Relaxed crystal structures

La3TaO7 (Cmcm), relaxed in r2SCAN+rVV10:
{"group": "Cmcm", "cell": {"a": 11.19, "b": 7.526, "c": 7.746}, "sites": [["La", "4a", 0, 0, 0], ["La", "8g", 0.2264, 0.3014, 0.25], ["Ta", "4b", 0, 0.5, 0], ["O", "4c", 0, 0.434, 0.25], ["O", "8g", 0.1297, 0.0265, 0.25], ["O", "16h", 0.1245, 0.3149, 0.5352]]}

CaLaAlO4 (I4mm), relaxed in r2SCAN+rVV10:
{"group": "I4mm", "cell": {"a": 3.691, "c": 12.316}, "sites": [["Ca", "2a", 0, 0, 0], ["La", "2a", 0, 0, 0.2844], ["Al", "2a", 0, 0, 0.6287], ["O", "2a", 0, 0, 0.4764], ["O", "2a", 0, 0, 0.8102], ["O", "4b", 0, 0.5, 0.1407]]}

La7Ta3W4O30 (P-1), relaxed in r2SCAN+rVV10:
{"group": "P-1", "cell": {"a": 6.855, "b": 10.075, "c": 10.084, "alpha": 114.9, "beta": 103.24, "gamma": 102.85}, "sites": [["La", "1a", 0, 0, 0], ["La", "2i", 0.124, 0.5689, 0.7657], ["La", "2i", 0.3604, 0.2365, 0.8098], ["La", "2i", 0.4519, 0.8166, 0.5709], ["Ta", "1d", 0.5, 0, 0], ["Ta", "2i", 0.1484, 0.7855, 0.1712], ["W", "2i", 0.0225, 0.1692, 0.3813], ["W", "2i", 0.3603, 0.3836, 0.2139], ["O", "2i", 0.0104, 0.9492, 0.2259], ["O", "2i", 0.0295, 0.653, 0.5238], ["O", "2i", 0.0542, 0.3338, 0.7872], ["O", "2i", 0.0725, 0.283, 0.0588], ["O", "2i", 0.2045, 0.9526, 0.6052], ["O", "2i", 0.2168, 0.8627, 0.8251], ["O", "2i", 0.2136, 0.2263, 0.2819], ["O", "2i", 0.2514, 0.2052, 0.5389], ["O", "2i", 0.2604, 0.6516, 0.0417], ["O", "2i", 0.2888, 0.5392, 0.3388], ["O", "2i", 0.3614, 0.9651, 0.141], ["O", "2i", 0.3904, 0.8657, 0.3505], ["O", "2i", 0.3948, 0.1779, 0.0389], ["O", "2i", 0.4014, 0.6116, 0.6558], ["O", "2i", 0.4935, 0.518, 0.8653]]}

La7Ta3W4O30 (R3), relaxed in r2SCAN+rVV10:
{"group": "R3", "cell": {"a": 17.03, "c": 6.871}, "sites": [["La", "3a", 0, 0, 0], ["La", "9b", 0.1311, 0.4471, 0.3084], ["La", "9b", 0.8773, 0.5618, 0.6794], ["W", "3a", 0, 0, 0.5006], ["Ta", "9b", 0.801, 0.9858, 0.8387], ["W", "9b", 0.9815, 0.1849, 0.1505], ["O", "9b", 0.7566, 0.8983, 0.6396], ["O", "9b", 0.8007, 0.0754, 0.6848], ["O", "9b", 0.7069, 0.9605, 0.0104], ["O", "9b", 0.9341, 0.0358, 0.6787], ["O", "9b", 0.8912, 0.057, 0.0526], ["O", "9b", 0.8317, 0.8873, 0.9642], ["O", "9b", 0.9549, 0.2489, 0.9847], ["O", "9b", 0.0682, 0.2738, 0.2982], ["O", "9b", 0.8977, 0.148, 0.3459], ["O", "9b", 0.0301, 0.1025, 0.3416]]}
